Relaxed structures: R-3m NiBr2(0001) on Pmn21 Cu2MgSiS4(010)

4 cells of NiBr2(0001) on 1 of Cu2MgSiS4(010), with [1-100] along [001]; the film is strained by +3.0% and −2.5% in the plane and −0.3% along its normal. The learned potential PET-MAD placed the film on the substrate, for up to three pairs of terminations. DFT then relaxed up to 6 Å on each side of the interface, with the rest of the substrate held and the rest of the film rigid, and the same atoms of each slab alone.

The interface (24 Br, 12 Cu, 6 Mg, 12 Ni, 24 S and 6 Si atoms), relaxed in r2SCAN+rVV10:
84
Lattice="6.1539 0 0 0 7.5068 0 0 0 50.4" pbc="T T F"
S 0.742 1.722 7.631
S 0.742 5.784 7.633
Cu 2.822 1.859 8.349
Cu 2.821 5.642 8.354
S 4.043 7.505 8.539
Si 0.052 0 8.667
Mg 0.133 3.753 8.863
S 3.796 3.752 9.015
S 0.677 0.004 10.743
Mg 3.14 0.002 10.842
Si 3.122 3.755 11.054
S 0.988 3.755 11.157
Cu 0.01 1.832 11.921
Cu 0.008 5.68 11.919
S 3.891 2.024 12.048
S 3.89 5.487 12.047
S 0.801 1.72 14.092
S 0.801 5.787 14.092
Cu 3.069 1.895 14.195
Cu 3.069 5.612 14.195
S 4.064 0 15.009
Si 0.047 0 15.116
Mg 0.06 3.753 15.26
S 3.762 3.753 15.355
S 0.685 0 17.155
Mg 3.137 0 17.251
Si 3.124 3.753 17.395
S 0.987 3.753 17.501
Cu 6.146 1.858 18.316
Cu 6.146 5.648 18.316
S 3.878 2.034 18.418
S 3.878 5.473 18.418
S 0.803 1.726 20.475
S 0.803 5.77 20.475
Cu 3.071 1.902 20.578
Cu 3.071 5.596 20.579
S 4.064 7.503 21.353
Si 0.043 7.501 21.468
Mg 0.051 3.748 21.686
S 3.739 3.749 21.736
S 0.714 7.499 23.519
Mg 3.19 7.503 23.62
Si 3.141 3.748 23.802
S 0.975 3.746 23.98
Cu 5.945 1.889 24.234
Cu 5.944 5.601 24.233
S 3.824 2.017 24.823
S 3.822 5.48 24.822
Br 0.044 1.866 27.821
Br 0.045 5.62 27.82
Br 3.115 7.497 27.836
Br 3.11 3.744 27.858
Ni 4.133 1.867 29.245
Ni 4.134 5.62 29.245
Ni 1.057 7.497 29.248
Ni 1.057 3.743 29.256
Br 2.073 1.863 30.666
Br 5.152 3.743 30.662
Br 2.074 5.624 30.666
Br 5.152 7.497 30.659
Br 4.155 1.867 33.897
Br 1.078 3.743 33.897
Br 4.155 5.62 33.897
Br 1.078 7.497 33.897
Ni 2.104 1.867 35.312
Ni 5.181 3.743 35.312
Ni 2.104 5.62 35.312
Ni 5.181 7.497 35.312
Br 0.052 1.867 36.726
Br 3.129 3.743 36.726
Br 0.052 5.62 36.726
Br 3.129 7.497 36.726
Br 2.104 1.867 39.949
Br 5.181 3.743 39.949
Br 2.104 5.62 39.949
Br 5.181 7.497 39.949
Ni 0.052 1.867 41.364
Ni 3.129 3.743 41.364
Ni 0.052 5.62 41.364
Ni 3.129 7.497 41.364
Br 4.155 1.867 42.778
Br 1.078 3.743 42.778
Br 4.155 5.62 42.778
Br 1.078 7.497 42.778

The strained slab of R-3m NiBr2(0001) alone (24 Br and 12 Ni atoms), relaxed in r2SCAN+rVV10:
36
Lattice="6.1539 0 0 0 7.5068 0 0 0 28" pbc="T T F"
Br 0.033 1.867 6.533
Br 3.11 3.743 6.533
Br 0.033 5.62 6.533
Br 3.11 7.497 6.533
Ni 4.136 1.867 7.948
Ni 1.059 3.743 7.948
Ni 4.136 5.62 7.948
Ni 1.059 7.497 7.948
Br 2.084 1.867 9.362
Br 5.161 3.743 9.362
Br 2.084 5.62 9.362
Br 5.161 7.497 9.362
Br 4.136 1.867 12.585
Br 1.059 3.743 12.585
Br 4.136 5.62 12.585
Br 1.059 7.497 12.585
Ni 2.084 1.867 14
Ni 5.161 3.743 14
Ni 2.084 5.62 14
Ni 5.161 7.497 14
Br 0.033 1.867 15.415
Br 3.11 3.743 15.415
Br 0.033 5.62 15.415
Br 3.11 7.497 15.415
Br 2.084 1.867 18.638
Br 5.161 3.743 18.638
Br 2.084 5.62 18.638
Br 5.161 7.497 18.638
Ni 0.033 1.867 20.052
Ni 3.11 3.743 20.052
Ni 0.033 5.62 20.052
Ni 3.11 7.497 20.052
Br 4.136 1.867 21.467
Br 1.059 3.743 21.467
Br 4.136 5.62 21.467
Br 1.059 7.497 21.467
